Relaxed point defects in SrNdThAl6 (P6mm)

Each is one defect in a periodic cell, named by the atoms that it adds and removes. Nearby atoms may have rearranged, and its site needn't be the most stable one. Unless it was free, the lattice is the bulk crystal's, which may come from another functional.

One interstitial H atom (Al18HNd3Sr3Th3), relaxed in r2SCAN with the lattice free:
28
Lattice="-6.6494 -3.839 0 6.6494 -3.839 0 0 0 13.2846" pbc="T T T"
Sr -2.243 -3.841 0.011
Sr 2.213 -3.841 0.011
Sr -0.015 -0.022 0.011
Al -0.015 -5.128 2.421
Al -4.438 -2.574 2.432
Al -0.015 -2.557 2.432
Al 4.409 -2.574 2.432
Al -2.231 -1.289 2.519
Al 2.202 -1.289 2.519
Nd -0.015 -7.625 4.528
Nd -2.177 -3.879 4.529
Nd 2.148 -3.879 4.529
H -0.015 -5.128 4.752
Al -2.231 -1.289 6.609
Al 2.202 -1.289 6.609
Al -0.015 -5.128 6.671
Al -4.43 -2.579 6.673
Al 4.401 -2.579 6.673
Al -0.015 -2.548 6.673
Th -2.241 -3.842 8.73
Th 2.212 -3.842 8.73
Th -0.015 -0.021 8.73
Al 2.2 -6.406 10.79
Al -0.015 -5.128 10.763
Al -0.015 -2.57 10.79
Al 4.42 -2.567 10.79
Al -2.231 -1.289 10.772
Al 2.202 -1.289 10.772
